Relaxed structures from a DFT study of an O vacancy in a stack of amorphous ZrO2 between TiN(001) electrodes with 5.2 more O per nm²

They can include metastable forms and reference structures, such as a clean host or a free molecule. Learned potentials proposed many of the starting structures, and made any amorphous part.

A periodic cell (N65O115Ti65Zr52), relaxed in HSE06:
297
Lattice="10.79 0 0 0 10.79 0 -0.3467 -0.4592 28.3002" pbc="T T T"
Ti 5.857 1.681 0.013
Ti 5.058 5.889 0.043
Ti 6.718 8.302 0.034
N 10.425 0.416 0.142
N 7.957 2.087 0.142
N 0.478 7.172 0.144
Ti 2.503 7.497 0.141
N 6.271 10.383 0.128
N 3.786 1.268 0.249
N 1.324 2.939 0.175
N 5.486 3.756 0.183
N 9.638 4.556 0.197
N 2.962 5.46 0.151
N 7.122 6.237 0.185
N 8.784 8.728 0.172
Ti 4.22 9.899 0.188
N 4.616 7.892 0.275
N 2.153 9.536 0.291
N 8.369 0.024 2.19
Ti 10.482 0.388 2.186
N 1.716 0.858 2.204
Ti 3.741 1.298 2.248
N 5.882 1.686 2.179
Ti 7.999 2.13 2.229
N 10.038 2.502 2.182
Ti 1.291 2.869 2.244
N 3.38 3.359 2.177
Ti 5.501 3.766 2.247
N 7.555 4.162 2.201
Ti 9.613 4.611 2.22
N 0.898 5.013 2.191
N 5.05 5.825 2.205
N 9.208 6.668 2.178
Ti 0.421 7.143 2.249
N 2.545 7.489 2.205
N 6.719 8.323 2.195
Ti 8.793 8.735 2.218
N 4.219 9.983 2.243
Ti 2.94 5.385 2.285
Ti 7.18 6.22 2.26
Ti 4.68 7.883 2.298
N 0.062 9.166 2.253
Ti 2.115 9.634 2.283
Ti 6.291 10.411 2.274
Ti 8.376 0.056 4.343
N 10.451 0.448 4.302
Ti 5.925 1.657 4.316
N 7.953 2.102 4.303
N 1.323 2.942 4.336
Ti 3.41 3.398 4.345
N 5.472 3.765 4.335
N 9.619 4.589 4.329
Ti 5.008 5.867 4.336
N 7.125 6.255 4.35
Ti 9.229 6.664 4.314
N 0.481 7.084 4.346
Ti 2.544 7.455 4.349
Ti 6.721 8.366 4.306
N 8.791 8.742 4.33
Ti 4.239 9.953 4.311
N 6.302 10.399 4.342
Ti 1.716 0.866 4.416
N 3.816 1.274 4.351
Ti 10.001 2.51 4.353
Ti 7.529 4.138 4.366
Ti 0.939 5.025 4.356
N 2.978 5.421 4.358
N 4.638 7.917 4.378
Ti 0.061 9.152 4.383
N 2.144 9.567 4.373
N 8.372 0.034 6.433
Ti 10.502 0.406 6.399
Ti 7.957 2.147 6.374
Ti 1.351 2.902 6.435
Ti 5.459 3.766 6.412
Ti 9.608 4.664 6.449
Ti 2.972 5.426 6.433
Ti 7.161 6.249 6.439
Ti 0.413 7.094 6.442
Ti 8.72 8.669 6.414
Ti 6.222 10.408 6.42
N 1.755 0.852 6.51
Ti 3.818 1.262 6.473
N 5.899 1.705 6.464
N 10.04 2.517 6.472
N 3.399 3.36 6.517
N 7.541 4.181 6.494
N 0.906 5.01 6.511
N 5.055 5.837 6.502
N 9.189 6.679 6.491
N 2.562 7.495 6.504
Ti 4.71 7.92 6.466
N 6.71 8.329 6.482
N 0.075 9.154 6.482
Ti 2.241 9.611 6.451
N 4.238 9.98 6.481
N 10.439 0.457 8.415
N 9.607 4.59 8.441
N 8.777 8.771 8.44
N 6.289 10.438 8.436
Ti 8.385 0.056 8.534
N 3.869 1.284 8.498
N 7.969 2.115 8.508
N 5.469 3.777 8.513
N 7.148 6.239 8.545
N 0.427 7.073 8.54
N 4.649 7.897 8.471
Ti 1.729 0.82 8.576
Ti 9.982 2.482 8.578
N 1.329 2.921 8.593
N 2.984 5.433 8.558
Ti 0.017 9.165 8.605
N 2.195 9.59 8.612
Ti 3.495 3.373 8.743
Ti 7.555 4.144 8.657
Ti 0.857 5.057 8.709
Ti 2.583 7.481 8.688
Ti 5.907 1.739 8.788
Ti 5.036 5.838 8.775
Ti 9.072 6.753 9.001
Ti 6.733 8.367 9.036
Ti 4.431 9.946 9.068
O 8.236 0.071 10.399
O 5.645 9.075 10.415
O 0.018 9.358 10.436
O 1.576 0.848 10.49
O 9.995 2.478 10.537
O 7.844 7.762 10.506
O 6.093 1.932 10.612
O 7.6 4.027 10.566
O 0.817 4.788 10.59
O 2.596 7.662 10.554
O 3.413 3.181 10.671
O 5.219 5.909 10.661
O 9.328 6.009 10.7
O 3.833 10.526 10.824
Zr 1.304 2.805 10.98
Zr 1.988 9.651 11.178
Zr 8.204 1.965 11.376
Zr 7.367 5.778 11.578
Zr 9.047 9.446 11.737
Zr 3.796 6.678 12.053
Zr -0.134 5.928 12.22
Zr 4.894 2.938 12.273
Zr 5.297 9.985 12.274
O 10.401 7.868 12.377
O 9.25 0.507 12.502
O 7.208 9.24 12.526
O 1.937 6.001 12.586
O 3.68 8.642 12.63
O 5.94 1.072 12.938
O 1.525 2.728 12.904
O 1.185 10.121 12.929
O 6.396 4.193 12.987
O 6.181 6.84 13.024
O 3.982 4.742 13.1
O 8.833 5.378 13.104
O 8.499 2.618 13.384
O 3.719 -0.085 13.917
O 4.006 2.33 13.932
Zr 2.058 1.117 14.063
O 9.144 9.305 14.091
O 3.83 6.816 14.219
Zr 0.267 8.5 14.262
O 0.354 6.293 14.364
Zr 7.262 8.274 14.423
O 5.656 9.408 14.416
Zr 9.038 0.89 14.5
Zr 2.308 5.3 14.533
Zr 5.466 5.395 14.491
O 0.185 1.296 14.803
Zr 8.294 4.139 14.809
Zr 5.224 0.94 15.028
Zr 3.661 8.828 14.958
O 7.147 6.371 15.297
O 1.785 9.353 15.299
O 7.225 0.857 15.596
O 6.503 3.914 15.673
O 9.168 2.61 15.918
O 1.001 4.203 15.921
O 2.327 1.608 15.996
O 2.096 6.686 16.032
O 4.121 5.001 16.082
O 10.402 8.059 16.085
O 9.141 5.341 16.348
O 9.527 -0.038 16.45
O 7.237 8.506 16.529
O 4.361 10.366 16.46
O 4.751 2.077 16.647
O 4.52 7.804 16.569
Zr 0.447 2.317 16.652
Zr 0.181 6.11 16.685
Zr 7.894 6.715 17.4
Zr 8.236 1.061 17.52
Zr 5.45 3.684 17.564
Zr 3.362 6.379 17.583
Zr -0.054 9.441 17.616
O 0.988 0.441 17.771
Zr 5.583 9.072 17.827
Zr 3.225 1.005 17.854
O 9.816 7.299 18.226
O 6.529 5.546 18.308
O 6.788 -0.033 18.415
O 9.84 2.145 18.391
O 7.168 2.761 18.37
O 1.402 5.942 18.39
O 1.797 2.644 18.492
O 1.653 8.75 18.54
O 3.982 4.744 18.623
O 7.052 7.992 19.035
O 4.349 10.27 19.011
O 4.415 2.21 19.095
O 4.339 7.61 19.061
O 9.597 10.257 19.074
O 9.476 4.998 19.189
Zr 0.337 1.198 19.721
O 2.279 0.407 19.906
Zr 8.257 3.675 19.927
Zr -0.005 6.442 19.945
Zr 2.881 3.648 19.98
Zr 2.935 9.051 20.02
Zr 5.896 0.865 20.202
Zr 5.909 6.676 20.37
Zr 8.205 9.302 20.543
O 7.968 0.615 20.784
O 9.978 8.125 20.79
O 6.436 2.675 20.986
O 1.631 7.599 21.015
O 6.185 9.71 20.988
O 1.285 2.546 21.095
O 1.728 5.053 21.076
O 7.241 5.089 21.079
O 9.543 2.746 21.193
O 4.531 5.287 21.279
O 0.19 0.2 21.6
O 3.682 2.889 21.612
O 7.295 7.532 21.563
O 4.374 7.796 21.623
O 10.002 5.511 21.685
O 4.613 0.584 21.813
Zr 2.602 1.07 21.959
O 2.667 9.759 21.962
Zr 2.881 6.328 22.313
Zr 5.526 3.761 22.372
Zr 0.312 3.998 22.421
Zr 0.492 8.868 22.358
Zr 9.05 1.076 22.498
O 8.893 9.687 22.479
Zr 8.243 6.165 22.747
Zr 4.997 9.526 22.675
O 7.781 2.333 23.522
O 6.613 5.14 23.603
O 9.991 7.603 23.607
O 1.949 7.716 23.552
O 10.428 2.456 23.696
O 2.136 1.716 23.828
O 1.488 5.052 23.776
O 4.839 2.84 24.002
O 3.958 5.694 23.986
O 6.604 9.869 23.991
O 9.472 4.916 24.116
O 1.058 10.002 24.061
O 7.524 7.353 24.288
O 3.983 -0.244 24.394
O 9.447 0.239 24.427
O 4.628 8.203 24.424
Zr 8.593 9.152 24.52
Zr 5.688 6.52 24.917
Zr 0.492 0.975 24.977
Zr 8.698 3.219 24.962
Zr 2.478 8.947 25.086
Zr 3.797 1.734 25.159
Zr -0.3 6.418 25.346
Zr 2.714 5.163 25.577
Zr 5.637 9.801 25.804
O 9.967 8.287 26.063
O 1.993 7.088 26.191
O 2.028 1.138 26.331
O 9.878 2.114 26.337
O 5.308 1.004 26.435
O 3.181 3.349 26.367
O 7.312 3.626 26.373
O 0.705 4.797 26.362
O 7.747 10.082 26.355
O 4.615 5.617 26.452
O 8.962 5.947 26.492
O 6.184 7.876 26.499
O 3.762 9.391 26.643
O 0.845 9.962 26.569
Ti -0.218 8.84 27.8
Ti 1.487 0.355 27.981
Ti 7.188 3.67 28.129
Ti 7.969 10.327 28.149
Ti 9.719 2.07 28.196
Ti 0.566 4.542 28.21
Ti 3.005 2.961 28.284
Ti 8.864 6.226 28.253

A periodic cell (N65O115Ti65Zr52), relaxed in HSE06:
297
Lattice="10.79 0 0 0 10.79 0 -0.3467 -0.4592 28.3002" pbc="T T T"
Ti 5.857 1.697 0.021
Ti 3.345 3.435 0.004
Ti 5.065 5.907 0.049
Ti 6.714 8.324 0.028
N 10.434 0.43 0.13
N 7.957 2.103 0.141
N 2.962 5.482 0.147
N 0.473 7.198 0.138
Ti 2.5 7.522 0.115
N 6.269 10.398 0.127
N 3.779 1.285 0.248
N 1.318 2.957 0.174
N 5.49 3.771 0.185
N 9.635 4.57 0.193
N 7.121 6.253 0.184
N 8.783 8.748 0.168
Ti 4.216 9.92 0.184
N 4.616 7.911 0.272
N 2.148 9.561 0.288
N 8.369 0.041 2.188
Ti 10.485 0.406 2.185
N 1.712 0.875 2.212
Ti 3.732 1.315 2.249
N 5.878 1.702 2.181
Ti 8.003 2.144 2.228
N 10.035 2.517 2.182
Ti 1.282 2.883 2.249
N 3.376 3.376 2.176
Ti 5.505 3.785 2.245
N 7.554 4.178 2.197
Ti 9.605 4.625 2.219
N 0.896 5.033 2.186
N 5.048 5.843 2.203
N 9.206 6.687 2.175
Ti 0.423 7.165 2.246
N 2.543 7.51 2.206
N 6.717 8.342 2.192
Ti 8.791 8.756 2.217
N 4.216 10.002 2.243
Ti 2.94 5.408 2.28
Ti 7.174 6.238 2.257
Ti 4.674 7.901 2.295
N 0.06 9.186 2.258
Ti 2.112 9.651 2.286
Ti 6.288 10.425 2.274
Ti 8.368 0.074 4.343
N 10.448 0.465 4.311
Ti 5.92 1.668 4.317
N 7.95 2.118 4.304
N 1.318 2.958 4.34
Ti 3.406 3.411 4.342
N 5.468 3.781 4.334
N 9.614 4.605 4.323
N 2.977 5.438 4.349
Ti 5.005 5.885 4.331
N 7.122 6.27 4.347
Ti 9.225 6.678 4.305
N 0.477 7.104 4.337
Ti 6.723 8.387 4.302
N 8.788 8.759 4.331
Ti 4.238 9.975 4.315
N 6.3 10.414 4.344
Ti 1.716 0.882 4.421
N 3.809 1.29 4.358
Ti 9.997 2.526 4.356
Ti 7.523 4.149 4.361
Ti 0.936 5.048 4.358
Ti 2.539 7.477 4.352
N 4.636 7.935 4.375
Ti 0.055 9.168 4.39
N 2.14 9.587 4.382
N 8.37 0.05 6.438
Ti 10.502 0.427 6.416
Ti 7.963 2.155 6.375
Ti 1.339 2.904 6.432
Ti 5.456 3.78 6.411
Ti 9.592 4.675 6.438
Ti 2.98 5.437 6.419
Ti 7.155 6.263 6.438
Ti 0.407 7.121 6.424
Ti 8.714 8.686 6.421
Ti 6.222 10.424 6.424
N 1.744 0.873 6.545
Ti 3.798 1.282 6.489
N 5.893 1.718 6.465
N 10.035 2.534 6.481
N 3.39 3.375 6.522
N 7.534 4.191 6.487
N 0.902 5.027 6.491
N 5.051 5.852 6.492
N 9.185 6.693 6.476
N 2.558 7.518 6.502
Ti 4.709 7.933 6.462
N 6.708 8.344 6.481
N 0.071 9.176 6.49
Ti 2.229 9.651 6.461
N 4.234 10 6.494
N 10.441 0.475 8.444
N 9.601 4.605 8.425
N 8.778 8.778 8.44
N 6.292 10.451 8.433
N 3.857 1.318 8.508
N 7.968 2.124 8.512
N 5.451 3.786 8.516
N 2.986 5.452 8.534
N 7.144 6.242 8.537
N 0.422 7.095 8.522
N 4.649 7.911 8.458
Ti 8.383 0.078 8.567
Ti 9.979 2.526 8.598
N 1.315 2.941 8.644
Ti 0.887 5.101 8.626
Ti 0.007 9.154 8.604
N 2.178 9.622 8.649
Ti 1.692 0.859 8.663
Ti 7.538 4.145 8.658
Ti 2.578 7.5 8.663
Ti 5.9 1.744 8.775
Ti 3.478 3.37 8.751
Ti 5.013 5.857 8.772
Ti 9.089 6.712 9.016
Ti 6.765 8.358 9.03
Ti 4.444 9.937 9.053
O 8.244 0.064 10.412
O 5.669 9.074 10.397
O 7.561 4.001 10.538
O 0.903 4.93 10.506
O 2.636 7.695 10.538
O 7.859 7.734 10.492
O 0.027 9.287 10.46
O 1.548 0.921 10.604
O 6.078 1.898 10.601
O 9.989 2.56 10.571
O 5.179 5.944 10.631
O 3.328 3.178 10.705
O 9.312 5.914 10.671
O 3.838 10.509 10.796
Zr 1.25 2.981 11.042
Zr 1.991 9.639 11.13
Zr 8.18 1.95 11.385
Zr 7.333 5.774 11.547
Zr 9.102 9.398 11.794
Zr 3.792 6.737 12.074
Zr 4.881 2.921 12.246
Zr 10.62 5.696 12.224
Zr 5.343 10.004 12.238
O 10.12 7.669 12.44
O 9.285 0.498 12.498
O 7.236 9.232 12.512
O 3.749 8.679 12.66
O 1.779 6.595 12.833
O 5.959 1.059 12.92
O 1.022 3.928 12.852
O 6.274 4.225 12.862
O 1.059 9.82 12.922
O 3.784 4.806 12.97
O 6.156 6.833 12.989
O 8.719 5.278 13.052
O 8.387 2.586 13.381
O 3.709 0.012 13.861
O 4.216 2.528 14.018
O 9.18 9.229 14.118
O 3.898 6.774 14.247
Zr 0.288 8.153 14.181
Zr 1.839 0.368 14.418
Zr 2.115 5.174 14.356
Zr 5.417 5.326 14.45
O 0.109 6.036 14.433
Zr 7.291 8.238 14.384
O 5.674 9.406 14.37
Zr 9.046 0.911 14.467
O 0.225 1.51 14.517
Zr 8.315 4.151 14.828
Zr 3.799 8.749 14.918
Zr 5.234 0.994 15.025
O 7.109 6.318 15.262
O 1.831 9.329 15.268
O 7.256 0.782 15.612
O 6.519 3.836 15.621
O 9.183 2.602 15.886
O 2.043 6.56 15.937
O 0.971 4.097 16.025
O 2.213 1.364 16.109
O 4.236 4.959 16.147
O 10.498 8.005 16.087
O 9.776 0.126 16.367
O 9.076 5.3 16.421
O 4.389 10.32 16.405
O 7.231 8.497 16.483
Zr 0.376 2.231 16.648
O 4.518 7.759 16.556
O 4.675 2.052 16.679
Zr 0.164 5.997 16.722
Zr 7.869 6.723 17.378
Zr 8.246 0.946 17.533
Zr 5.463 3.649 17.533
Zr 3.354 6.306 17.512
Zr -0.092 9.403 17.637
Zr 5.539 9.07 17.815
O 0.953 0.411 17.976
Zr 3.187 0.999 17.966
O 9.78 7.224 18.218
O 7.217 2.693 18.294
O 6.667 -0.019 18.369
O 9.816 2.093 18.413
O 6.608 5.48 18.372
O 1.443 5.954 18.389
O 1.837 2.65 18.595
O 4.038 4.744 18.646
O 1.548 8.739 18.644
O 9.228 10.075 18.793
O 4.291 7.569 19.033
O 7.004 7.963 18.99
O 4.269 10.23 18.987
O 4.46 2.201 19.131
O 9.663 4.89 19.202
Zr 0.41 1.372 19.831
Zr 8.329 3.616 19.835
Zr 0.031 6.433 19.94
O 2.337 0.457 20.035
Zr 2.991 3.68 20.056
Zr 2.934 8.996 20.051
Zr 5.914 0.863 20.184
Zr 5.915 6.561 20.312
Zr 8.142 9.233 20.496
O 7.962 0.539 20.743
O 9.934 8.105 20.751
O 6.534 2.66 20.909
O 6.13 9.659 20.925
O 9.631 2.643 21.09
O 7.344 5.035 21.07
O 1.809 5.082 21.11
O 1.595 7.627 21.078
O 1.393 2.583 21.222
O 4.607 5.218 21.301
O 0.101 0.146 21.509
O 7.253 7.478 21.52
O 3.805 2.872 21.647
O 4.354 7.735 21.597
O 10.058 5.509 21.702
O 4.774 0.637 21.9
Zr 2.767 1.076 22.022
O 2.87 9.766 21.995
Zr 2.924 6.358 22.348
Zr 9.048 1.033 22.439
Zr 5.672 3.676 22.394
Zr 0.393 8.836 22.372
Zr 0.37 4.019 22.476
O 8.876 9.643 22.472
Zr 4.999 9.498 22.65
Zr 8.259 6.152 22.716
O 7.756 2.392 23.407
O 6.637 5.134 23.605
O 9.98 7.591 23.594
O 1.926 7.722 23.584
O 10.411 2.454 23.663
O 2.147 1.754 23.845
O 1.487 5.052 23.826
O 4.889 2.827 24.032
O 3.953 5.714 24.02
O 6.603 9.889 23.996
O 1.049 10.041 23.995
O 9.469 4.91 24.127
O 7.516 7.364 24.248
O 3.967 -0.223 24.404
O 9.419 0.264 24.389
O 4.636 8.212 24.404
Zr 8.559 9.164 24.521
Zr 8.672 3.202 24.914
Zr 5.698 6.529 24.912
Zr 0.487 0.993 24.952
Zr 2.466 8.989 25.07
Zr 3.803 1.761 25.188
Zr 10.47 6.41 25.361
Zr 2.72 5.19 25.621
Zr 5.628 9.82 25.799
O 9.959 8.296 26.046
O 2.017 7.114 26.235
O 2.005 1.155 26.326
O 9.868 2.125 26.313
O 5.314 1.016 26.444
O 3.179 3.364 26.384
O 7.324 3.619 26.357
O 0.699 4.823 26.378
O 7.745 10.105 26.353
O 4.636 5.626 26.46
O 8.938 5.97 26.494
O 6.191 7.894 26.487
O 0.855 9.957 26.534
O 3.758 9.401 26.638
Ti -0.222 8.847 27.785
Ti 1.479 0.361 27.965
Ti 7.97 -0.446 28.148
Ti 7.193 3.679 28.116
Ti 9.724 2.091 28.176
Ti 0.559 4.56 28.226
Ti 8.857 6.245 28.261

A periodic cell (N65O115Ti65Zr52), relaxed in HSE06:
297
Lattice="10.79 0 0 0 10.79 0 -0.3467 -0.4592 28.3002" pbc="T T T"
Ti 5.861 1.686 0.02
Ti 3.353 3.425 0.007
Ti 6.725 8.31 0.048
N 10.434 0.423 0.137
N 7.961 2.091 0.142
Ti 5.059 5.896 0.06
N 0.478 7.179 0.141
N 6.274 10.39 0.132
N 1.325 2.945 0.177
N 5.487 3.761 0.188
N 9.642 4.566 0.194
N 2.963 5.468 0.152
N 7.126 6.245 0.183
Ti 2.504 7.506 0.151
N 8.789 8.733 0.17
Ti 4.221 9.908 0.198
N 3.785 1.272 0.254
N 4.619 7.901 0.28
N 2.158 9.544 0.301
N 8.376 0.028 2.186
Ti 10.49 0.396 2.186
N 1.72 0.863 2.207
N 5.886 1.69 2.183
Ti 8.007 2.129 2.231
N 10.041 2.507 2.178
Ti 1.292 2.871 2.247
N 3.383 3.363 2.178
N 7.56 4.167 2.194
Ti 9.617 4.615 2.218
N 0.902 5.019 2.187
N 5.054 5.83 2.203
N 9.213 6.674 2.174
N 2.549 7.496 2.207
N 6.726 8.329 2.194
Ti 8.799 8.743 2.212
N 4.224 9.99 2.249
Ti 3.741 1.31 2.252
Ti 5.505 3.777 2.25
Ti 2.942 5.386 2.283
Ti 7.187 6.232 2.258
Ti 0.422 7.147 2.251
Ti 4.688 7.882 2.3
N 0.068 9.174 2.252
Ti 2.118 9.644 2.291
Ti 6.298 10.41 2.276
Ti 8.378 0.065 4.34
N 10.457 0.451 4.31
Ti 5.933 1.655 4.32
N 7.96 2.104 4.301
Ti 10.004 2.517 4.348
N 1.328 2.945 4.339
Ti 3.416 3.394 4.338
N 5.477 3.766 4.332
N 9.623 4.593 4.32
N 2.986 5.425 4.349
Ti 5.016 5.871 4.331
N 7.132 6.256 4.348
Ti 9.237 6.662 4.308
N 0.486 7.092 4.337
Ti 2.547 7.468 4.346
Ti 6.731 8.375 4.301
N 8.799 8.746 4.329
Ti 4.247 9.962 4.316
N 6.31 10.401 4.345
Ti 1.726 0.864 4.419
N 3.819 1.275 4.359
Ti 7.534 4.132 4.353
Ti 0.943 5.041 4.357
N 4.646 7.923 4.374
Ti 0.066 9.147 4.383
N 2.15 9.573 4.381
N 8.382 0.035 6.435
Ti 10.517 0.414 6.413
Ti 7.981 2.131 6.367
Ti 1.353 2.885 6.427
Ti 5.466 3.764 6.404
Ti 9.608 4.657 6.433
Ti 2.989 5.422 6.416
Ti 7.166 6.26 6.435
Ti 0.423 7.114 6.418
Ti 8.726 8.681 6.423
Ti 6.238 10.399 6.423
N 1.757 0.857 6.542
Ti 3.806 1.266 6.481
N 5.906 1.7 6.466
N 10.048 2.519 6.474
N 3.402 3.357 6.518
N 7.546 4.177 6.473
N 0.914 5.014 6.485
N 5.063 5.837 6.485
N 9.199 6.68 6.479
N 2.569 7.504 6.495
Ti 4.718 7.919 6.459
N 6.72 8.332 6.476
N 0.084 9.164 6.484
Ti 2.238 9.636 6.455
N 4.245 9.985 6.489
N 10.454 0.467 8.434
N 9.62 4.578 8.405
N 8.793 8.772 8.43
N 6.308 10.427 8.441
N 3.869 1.298 8.506
N 7.986 2.102 8.494
N 5.463 3.764 8.498
N 2.997 5.434 8.518
N 7.159 6.232 8.539
N 0.442 7.087 8.521
N 4.666 7.897 8.452
Ti 8.398 0.065 8.572
Ti 9.989 2.511 8.594
N 1.327 2.924 8.638
Ti 7.555 4.119 8.641
Ti 0.91 5.091 8.609
Ti 0.029 9.142 8.617
Ti 1.71 0.841 8.666
Ti 3.497 3.337 8.74
Ti 5.019 5.837 8.73
Ti 2.589 7.491 8.684
N 2.194 9.608 8.653
Ti 5.921 1.721 8.751
Ti 9.111 6.7 8.971
Ti 6.769 8.357 9.041
Ti 4.447 9.923 9.067
O 8.28 0.057 10.424
O 5.661 9.053 10.412
O 0.034 9.327 10.444
O 7.606 3.971 10.492
O 0.913 4.919 10.488
O 2.693 7.688 10.545
O 7.88 7.764 10.498
O 1.565 0.912 10.596
O 6.11 1.887 10.592
O 10 2.527 10.58
O 5.18 5.879 10.569
O 9.308 5.904 10.608
O 3.346 3.139 10.687
O 3.842 10.49 10.812
Zr 1.263 2.972 11.023
Zr 1.998 9.616 11.135
Zr 8.191 1.934 11.41
Zr 7.303 5.759 11.476
Zr 9.055 9.334 11.801
Zr 3.923 6.727 12.094
Zr 4.928 2.88 12.189
Zr 10.607 5.7 12.167
O 10.26 7.669 12.281
Zr 5.337 9.974 12.278
O 7.204 9.188 12.537
O 9.182 0.439 12.6
O 6.291 4.191 12.706
O 3.719 8.683 12.72
O 1.028 3.921 12.831
O 6.015 6.836 12.796
O 5.967 1.053 12.914
O 3.744 4.769 12.901
O 1.806 6.64 12.869
O 1.051 9.844 12.918
O 8.709 5.328 12.978
O 8.414 2.657 13.392
O 3.742 0.141 13.832
O 4.536 2.787 14.144
Zr 0.325 8.133 14.102
O 9.147 8.911 14.059
Zr 2.092 5.204 14.292
O 3.958 6.682 14.286
Zr 1.863 0.349 14.423
Zr 5.317 5.05 14.442
O 0.079 6.034 14.397
Zr 7.256 8.058 14.378
O 5.679 9.338 14.412
Zr 9.014 1.024 14.521
O 0.227 1.473 14.591
Zr 8.308 4.272 14.836
O 7.05 6.081 14.928
Zr 3.822 8.688 14.944
Zr 5.28 1.043 15.052
O 1.878 9.326 15.249
O 7.245 0.827 15.66
O 6.575 3.782 15.712
O 9.21 2.662 15.914
O 2.082 6.564 15.931
O 2.317 1.457 16.029
O 0.988 4.159 15.982
O -0.18 8.035 16.049
O 4.274 4.929 16.252
O 9.645 0.027 16.375
O 9.071 5.423 16.426
O 4.414 10.321 16.419
O 7.227 8.177 16.527
Zr 0.463 2.327 16.614
O 4.487 7.753 16.606
O 4.731 2.032 16.739
Zr 0.193 6.087 16.673
Zr 3.34 6.302 17.547
Zr 8.307 1.018 17.589
Zr 5.437 3.665 17.617
Zr -0.044 9.41 17.588
O 1.022 0.378 17.798
Zr 7.995 6.584 17.763
Zr 5.619 9.017 17.804
Zr 3.246 0.966 17.896
O 9.888 7.409 18.238
O 6.823 -0.105 18.424
O 9.915 2.171 18.365
O 7.189 2.67 18.434
O 1.364 5.918 18.386
O 1.824 2.609 18.491
O 6.534 5.406 18.548
O 1.644 8.731 18.578
O 3.952 4.741 18.7
O 4.372 10.23 18.999
O 9.524 10.312 18.976
O 4.347 7.573 19.063
O 7.05 7.977 19.106
O 4.422 2.199 19.151
O 9.174 5.267 19.189
Zr 0.376 1.182 19.677
O 2.316 0.406 19.918
Zr 2.85 3.638 20.007
Zr 8.103 3.75 19.988
Zr 0.004 6.533 19.972
Zr 2.955 9.038 20.031
Zr 5.895 0.883 20.193
Zr 5.836 6.701 20.457
Zr 8.184 9.353 20.558
O 7.971 0.67 20.773
O 9.992 8.22 20.77
O 6.399 2.718 21.002
O 1.614 7.6 21.043
O 6.19 9.748 21.017
O 1.242 2.548 21.086
O 1.686 5.06 21.084
O 9.454 2.89 21.225
O 7.157 5.1 21.235
O 4.487 5.323 21.362
O 0.17 0.225 21.572
O 7.288 7.56 21.595
O 4.351 7.838 21.631
O 3.65 2.912 21.651
O 9.979 5.588 21.65
O 4.595 0.601 21.805
Zr 2.583 1.087 21.979
O 2.632 9.771 21.963
Zr 5.507 3.8 22.424
Zr 0.249 4.041 22.401
Zr 2.82 6.321 22.369
Zr 0.493 8.923 22.367
Zr 9.037 1.127 22.506
O 8.869 9.737 22.482
Zr 4.989 9.558 22.7
Zr 8.219 6.198 22.794
O 7.763 2.357 23.544
O 9.974 7.64 23.601
O 1.927 7.758 23.579
O 10.415 2.48 23.68
O 6.613 5.145 23.704
O 2.126 1.753 23.842
O 1.463 5.114 23.768
O 4.833 2.858 24.035
O 3.941 5.711 24.017
O 6.595 9.905 24.001
O 9.491 4.933 24.08
O 1.045 10.053 24.058
O 7.51 7.391 24.315
O 3.961 -0.226 24.396
O 9.439 0.273 24.426
O 4.631 8.227 24.431
Zr 8.589 9.183 24.525
Zr 0.476 1.021 24.98
Zr 8.678 3.265 24.975
Zr 5.673 6.543 24.951
Zr 2.449 8.988 25.114
Zr 3.786 1.744 25.182
Zr -0.273 6.444 25.333
Zr 2.712 5.17 25.607
Zr 5.635 9.812 25.817
O 9.97 8.294 26.062
O 1.98 7.101 26.198
O 2.016 1.136 26.332
O 9.869 2.148 26.331
O 5.305 1.011 26.441
O 3.172 3.352 26.383
O 7.301 3.634 26.387
O 0.708 4.804 26.359
O 7.749 10.091 26.358
O 4.602 5.627 26.471
O 8.985 5.938 26.472
O 6.177 7.891 26.515
O 0.861 9.944 26.569
O 3.76 9.406 26.65
Ti -0.217 8.833 27.809
Ti 1.486 0.349 27.985
Ti 7.183 3.674 28.145
Ti 7.975 -0.449 28.154
Ti 9.722 2.084 28.199
Ti 0.568 4.553 28.211
Ti 8.874 6.221 28.237
